Relaxed structures from a DFT study of a free-standing (111) film of 8 cation layers cut from polar orthorhombic (Pca21) HfO2; polar axis c, with 4 H2O taken up on each face per 45 Å² cell

They can include metastable forms, forms that only their symmetry keeps from distorting, and reference structures, such as a clean host or a free molecule. Many lattices were held, and may come from another functional. Learned potentials proposed many of the starting structures, and made any amorphous part.

A film (16 H, 32 Hf and 72 O atoms), relaxed in r2SCAN+rVV10:
120
Lattice="7.1084 0 0 3.5377 6.319 0 0 0 42.1" pbc="T T F"
H 3.728 5.036 7.005
H 6.272 2.063 7.384
H 4.79 2.581 7.486
H 2.319 3.314 7.518
O 5.372 1.804 7.623
O 3.751 4.275 7.595
H 7.861 3.493 7.711
H 5.717 4.332 7.742
O 8.598 2.837 7.786
O 6.57 4.675 8.048
H 8.46 5.858 7.979
H 5.274 6.109 8.261
O 1.039 0.176 8.823
O 8.739 5.783 8.898
O 3.617 2.569 9.393
Hf 3.484 4.729 9.686
Hf 1.817 1.788 9.922
O 6.91 2.508 9.885
Hf 5.224 1.399 10.001
Hf 7.112 4.603 10.084
O 3.368 0.293 10.565
O 8.966 3.818 10.632
O 5.148 4.45 10.711
O 6.468 0.024 10.985
O 1.579 1.513 11.906
O 4.71 2.016 11.876
O 7.161 4.572 12.232
Hf 3.442 0.484 12.747
Hf 5.336 3.707 12.861
O 3.364 4.451 12.87
Hf 7.094 0.26 12.984
Hf 8.765 3.385 12.967
O 6.904 2.281 13.534
O 5.379 5.77 13.554
O 5.145 0.063 13.684
O 2.893 2.038 14.002
O 8.194 4.017 14.819
O 5.106 3.477 14.874
O 7.168 0.238 15.165
Hf 6.977 2.46 15.7
O 3.356 0.118 15.803
Hf 8.879 5.689 15.809
Hf 5.189 5.36 15.91
Hf 3.539 2.248 15.986
O 5.387 1.417 16.531
O 3.318 4.272 16.486
O 1.572 2.066 16.652
O 6.412 4.017 16.964
O 8.631 5.455 17.832
O 4.615 6.006 17.764
O 3.597 2.226 18.135
Hf 3.4 4.451 18.661
Hf 1.759 1.354 18.771
O 6.886 2.104 18.775
Hf 5.186 1.017 18.872
Hf 7.07 4.233 18.941
O 6.849 6.258 19.444
O 8.921 3.402 19.49
O 5.101 4.061 19.615
O 9.947 6 19.923
O 4.613 1.671 20.724
O 1.515 1.121 20.793
O 7.13 4.211 21.094
Hf 3.395 0.116 21.62
Hf 5.291 3.341 21.728
O 3.311 4.089 21.734
Hf 8.719 3.003 21.831
Hf 3.494 6.216 21.905
O 6.843 1.924 22.405
O 5.345 5.389 22.452
O 8.633 6.044 22.575
O 2.837 1.666 22.881
O 8.151 3.654 23.685
O 5.048 3.113 23.753
O 3.551 6.192 24.054
Hf 6.925 2.1 24.572
Hf 8.823 5.324 24.699
O 6.841 6.072 24.704
Hf 5.137 4.99 24.799
Hf 3.491 1.886 24.861
O 5.338 1.06 25.402
O 3.264 3.904 25.376
O 1.518 1.695 25.526
O 6.382 3.654 25.836
O 8.603 5.115 26.726
O 4.553 5.63 26.653
O 3.55 1.866 27.01
Hf 1.707 0.997 27.633
O 6.832 1.727 27.649
Hf 3.349 4.085 27.563
Hf 5.124 0.671 27.766
Hf 7.026 3.854 27.809
O 1.745 3.033 28.324
O 6.77 5.88 28.262
O 5.064 3.649 28.5
O 9.896 5.652 28.834
O 4.481 1.285 29.621
O 1.511 0.766 29.672
O 7.136 3.919 29.982
Hf 6.828 6.025 30.404
Hf 5.229 2.992 30.623
O 3.181 3.706 30.605
Hf 1.496 2.594 30.768
Hf 3.411 5.883 30.791
O 6.711 1.604 31.103
O 5.231 5.029 31.175
O 8.543 5.731 31.564
O 2.677 1.131 31.858
H 8.435 4.929 32.173
H 3.39 1.573 32.375
O 4.716 2.683 32.638
O 8.308 3.423 32.591
H 4.164 3.402 32.971
O 3.762 5.915 33.053
H 4.722 6.037 33.089
H 7.767 3.004 33.275
H 6.942 0.389 33.526
H 5.755 2.161 33.608
O 6.517 1.806 34.192
H 6.192 1.802 35.095

A film (16 H, 32 Hf and 72 O atoms), relaxed in r2SCAN+rVV10:
120
Lattice="7.1084 0 0 3.5377 6.319 0 0 0 42.1" pbc="T T F"
H 3.739 5.061 7.02
H 6.285 2.093 7.403
H 4.802 2.61 7.501
H 2.329 3.341 7.534
O 5.385 1.833 7.639
O 3.762 4.3 7.609
H 7.871 3.522 7.727
O 8.607 2.866 7.803
H 5.727 4.36 7.755
H 8.47 5.887 7.993
O 6.58 4.703 8.061
H 5.285 6.135 8.277
O 1.049 0.202 8.837
O 8.749 5.81 8.912
O 3.626 2.594 9.408
Hf 3.493 4.755 9.7
Hf 1.826 1.814 9.936
O 6.919 2.535 9.9
Hf 5.233 1.426 10.016
Hf 7.121 4.629 10.098
O 3.377 0.318 10.58
O 8.975 3.845 10.646
O 5.157 4.475 10.724
O 6.478 0.05 11
O 1.587 1.54 11.92
O 4.719 2.041 11.892
O 7.169 4.597 12.246
Hf 3.45 0.51 12.762
Hf 5.344 3.732 12.876
O 3.372 4.476 12.884
Hf 7.101 0.285 12.999
Hf 8.774 3.41 12.983
O 6.912 2.305 13.55
O 5.386 5.796 13.567
O 5.153 0.086 13.698
O 2.901 2.063 14.016
O 8.202 4.04 14.835
O 5.113 3.502 14.889
O 7.174 0.261 15.181
Hf 6.983 2.484 15.716
O 3.362 0.141 15.817
Hf 8.885 5.713 15.825
Hf 5.194 5.383 15.927
Hf 3.544 2.271 16.001
O 5.393 1.441 16.545
O 3.324 4.294 16.503
O 1.577 2.087 16.668
O 6.418 4.039 16.98
O 8.635 5.479 17.848
O 4.621 6.027 17.781
O 3.601 2.247 18.151
Hf 3.403 4.473 18.677
Hf 1.763 1.376 18.788
O 6.89 2.125 18.791
Hf 5.19 1.038 18.889
Hf 7.074 4.254 18.957
O 8.924 3.424 19.505
O 6.852 6.279 19.463
O 5.104 4.08 19.631
O 9.951 6.021 19.94
O 4.616 1.691 20.742
O 1.518 1.143 20.81
O 7.132 4.23 21.11
Hf 3.397 0.137 21.638
Hf 5.294 3.361 21.745
O 3.313 4.109 21.752
Hf 8.72 3.024 21.852
Hf 3.495 6.236 21.922
O 6.845 1.943 22.425
O 5.347 5.409 22.47
O 8.634 6.063 22.593
O 2.839 1.686 22.9
O 8.151 3.675 23.705
O 5.049 3.132 23.77
O 3.552 6.211 24.073
Hf 6.926 2.119 24.594
Hf 8.823 5.345 24.72
O 6.841 6.092 24.725
Hf 5.138 5.006 24.81
Hf 3.492 1.907 24.881
O 5.338 1.079 25.422
O 3.267 3.925 25.393
O 1.519 1.719 25.544
O 6.38 3.674 25.856
O 8.605 5.125 26.748
O 4.561 5.645 26.67
O 3.545 1.889 27.029
Hf 1.714 1.001 27.647
Hf 3.348 4.112 27.582
O 6.838 1.749 27.669
Hf 5.124 0.692 27.802
Hf 7.018 3.88 27.828
O 6.788 5.896 28.298
O 1.747 3.053 28.384
O 5.061 3.678 28.515
O 9.901 5.672 28.858
O 4.476 1.33 29.634
O 1.517 0.787 29.666
O 7.115 3.92 30.007
Hf 6.862 6.038 30.477
Hf 5.218 3.029 30.645
O 3.176 3.706 30.648
Hf 1.497 2.585 30.652
Hf 3.324 5.898 30.856
O 6.734 1.655 31.15
O 5.211 5.058 31.204
O 8.529 5.719 31.545
O 2.635 1.178 31.881
H 3.343 1.632 32.391
H 8.354 4.456 32.471
O 4.709 2.706 32.675
O 8.391 3.459 32.66
H 4.178 3.445 32.997
H 4.758 6.204 33.049
O 3.804 6.028 33.112
H 7.719 3.121 33.292
H 6.996 0.517 33.544
H 5.78 2.317 33.596
O 6.617 2.063 34.157
H 6.379 2.168 35.08

A film (16 H, 32 Hf and 72 O atoms), relaxed in r2SCAN+rVV10:
120
Lattice="7.1084 0 0 3.5377 6.319 0 0 0 42.1" pbc="T T F"
H 3.38 5.049 6.991
H 4.642 2.238 7.523
H 2.329 3.267 7.608
O 3.508 4.339 7.625
H 7.861 3.214 7.656
H 5.833 4.917 7.745
O 5.545 1.983 7.77
O 1.544 2.665 7.824
H 5.963 2.899 7.865
H 0.705 0.542 8.039
H 8.451 5.806 8.022
O 6.55 4.385 8.109
O 1.049 0.175 8.862
O 8.697 5.83 8.952
O 3.631 2.59 9.44
Hf 3.469 4.741 9.718
Hf 1.846 1.787 9.995
O 6.936 2.514 10.024
Hf 5.242 1.428 10.061
Hf 7.106 4.612 10.142
O 3.358 0.306 10.622
O 8.971 3.823 10.665
O 5.136 4.498 10.758
O 6.438 0.018 11.05
O 4.69 2.041 11.932
O 1.582 1.518 11.976
O 7.164 4.585 12.282
Hf 3.44 0.497 12.807
Hf 5.332 3.721 12.917
O 3.358 4.461 12.935
Hf 7.09 0.267 13.038
Hf 8.762 3.393 13.029
O 6.898 2.292 13.586
O 5.379 5.778 13.612
O 5.143 0.081 13.745
O 2.887 2.048 14.066
O 5.104 3.486 14.929
O 8.188 4.03 14.874
O 7.168 0.251 15.219
Hf 6.974 2.47 15.755
O 3.355 0.129 15.863
Hf 8.879 5.701 15.866
Hf 3.538 2.259 16.045
Hf 5.188 5.37 15.966
O 3.317 4.284 16.539
O 5.387 1.427 16.59
O 1.57 2.08 16.709
O 6.408 4.026 17.02
O 4.613 6.019 17.819
O 8.63 5.465 17.887
O 3.597 2.24 18.192
Hf 3.399 4.463 18.717
Hf 1.758 1.366 18.826
O 6.886 2.117 18.833
Hf 5.186 1.028 18.927
Hf 7.071 4.245 18.996
O 8.921 3.414 19.547
O 6.849 6.271 19.498
O 5.101 4.075 19.67
O 9.947 6.013 19.978
O 1.516 1.133 20.848
O 4.613 1.684 20.778
O 7.131 4.226 21.148
Hf 3.396 0.131 21.675
Hf 5.294 3.354 21.78
O 3.313 4.104 21.79
Hf 8.72 3.017 21.887
Hf 3.496 6.23 21.96
O 6.845 1.939 22.458
O 5.348 5.402 22.51
O 8.635 6.06 22.629
O 2.837 1.681 22.935
O 8.151 3.672 23.738
O 5.052 3.124 23.805
O 3.554 6.21 24.109
Hf 6.929 2.115 24.629
Hf 5.142 5.002 24.842
Hf 8.825 5.341 24.754
O 6.844 6.09 24.76
Hf 3.496 1.904 24.915
O 3.271 3.924 25.424
O 5.342 1.075 25.459
O 1.523 1.719 25.578
O 6.384 3.673 25.888
O 4.564 5.644 26.701
O 8.61 5.122 26.781
O 3.551 1.891 27.062
Hf 3.354 4.112 27.614
Hf 1.72 1 27.678
O 6.844 1.75 27.7
Hf 5.13 0.692 27.832
Hf 7.025 3.88 27.86
O 6.795 5.898 28.328
O 1.754 3.052 28.416
O 5.069 3.68 28.545
O 9.909 5.674 28.888
O 1.525 0.787 29.696
O 4.484 1.332 29.664
O 7.124 3.923 30.037
Hf 6.871 6.04 30.507
Hf 1.507 2.588 30.681
Hf 5.227 3.031 30.674
O 3.186 3.709 30.675
Hf 3.335 5.902 30.885
O 6.744 1.658 31.179
O 5.22 5.06 31.234
O 8.54 5.723 31.574
O 2.644 1.181 31.909
H 3.353 1.635 32.42
H 8.368 4.461 32.497
O 4.718 2.708 32.705
O 8.404 3.463 32.687
H 4.188 3.448 33.026
O 3.818 6.036 33.142
H 4.771 6.214 33.076
H 7.732 3.126 33.32
H 7.01 0.525 33.573
H 5.792 2.325 33.625
O 6.63 2.073 34.185
H 6.394 2.182 35.109
